Relaxed structures: Hg0.4375Zn0.5625Te/Cd0.75Mg0.25Te on CdTe(001)

Each layer is strained to the substrate's lattice, and an alloy is one quasirandom cell.

A superlattice of the two layers (Cd19Hg10Mg5Te48Zn14), relaxed in r2SCAN:
96
Lattice="9.232 0 0 0 9.232 0 0 0 37.2973" pbc="T T T"
Zn 4.639 4.638 0.724
Hg 9.192 4.641 0.743
Zn 4.642 9.209 0.775
Hg 9.191 9.211 0.76
Te 2.424 4.713 2.19
Te 2.409 9.128 2.235
Te 6.82 0.003 2.328
Te 6.8 4.616 2.277
Hg 2.377 2.321 3.729
Zn 6.878 2.333 3.709
Zn 2.382 6.9 3.689
Zn 6.881 6.902 3.695
Te 0.009 6.812 5.007
Te 9.118 2.409 5.14
Te 4.629 6.922 5.166
Te 4.752 2.307 5.295
Zn 4.652 4.652 6.611
Zn 9.193 4.652 6.577
Zn 4.651 9.193 6.615
Hg 9.173 9.179 6.595
Te 2.313 4.616 7.922
Te 2.415 0.007 8.018
Te 6.914 4.737 8.051
Te 6.796 9.122 8.159
Hg 2.402 2.347 9.614
Hg 6.858 2.352 9.617
Hg 2.405 6.896 9.607
Zn 6.854 6.897 9.617
Te 9.127 6.926 10.986
Te 0.012 2.305 11.131
Te 4.74 6.904 11.238
Te 4.623 2.32 11.365
Zn 4.65 4.651 12.71
Hg 9.168 4.666 12.668
Zn 4.65 9.192 12.696
Hg 9.166 9.18 12.681
Te 2.395 4.736 14.12
Te 2.404 9.1 14.121
Te 6.817 4.621 14.264
Te 6.806 9.224 14.266
Hg 2.351 2.303 15.599
Zn 6.885 2.312 15.65
Zn 2.345 6.912 15.63
Zn 6.885 6.917 15.669
Te 0.005 6.927 16.989
Te 9.131 2.302 17.069
Te 4.603 6.891 17.098
Te 4.72 2.335 17.186
Mg 4.62 4.64 18.742
Cd 9.212 4.642 18.678
Cd 4.623 9.2 18.727
Cd 9.214 9.205 18.677
Te 2.313 4.62 20.292
Te 6.903 4.633 20.322
Te 2.29 9.227 20.316
Te 6.932 9.212 20.349
Cd 2.313 2.314 21.94
Cd 6.911 2.314 21.944
Cd 2.31 6.917 21.954
Cd 6.912 6.915 21.984
Te 4.611 2.308 23.601
Te 9.229 2.309 23.559
Te 0.002 6.923 23.585
Te 4.604 6.924 23.622
Mg 4.62 0.005 25.175
Cd 9.224 0.008 25.204
Mg 4.62 4.611 25.173
Cd 9.223 4.609 25.202
Te 2.34 0.004 26.78
Te 6.887 0.031 26.803
Te 2.339 4.616 26.773
Te 6.888 4.583 26.797
Cd 2.317 2.312 28.417
Mg 6.928 2.309 28.41
Cd 2.312 6.924 28.41
Cd 6.919 6.921 28.4
Te 4.652 2.345 30.014
Te 9.211 2.313 30.011
Te 4.617 6.895 30.049
Te 9.231 6.923 30.039
Cd 4.619 0.016 31.614
Mg 4.614 4.607 31.632
Cd 0.005 0.011 31.663
Cd 0.003 4.608 31.678
Te 2.335 0.014 33.274
Te 6.906 0.02 33.268
Te 2.36 4.607 33.261
Te 6.874 4.599 33.251
Cd 2.381 2.313 34.927
Cd 6.862 2.313 34.926
Cd 2.389 6.924 34.89
Cd 6.864 6.922 34.859
Te 9.228 6.93 36.392
Te 0.005 2.306 36.454
Te 4.646 6.935 36.612
Te 4.622 2.297 36.667
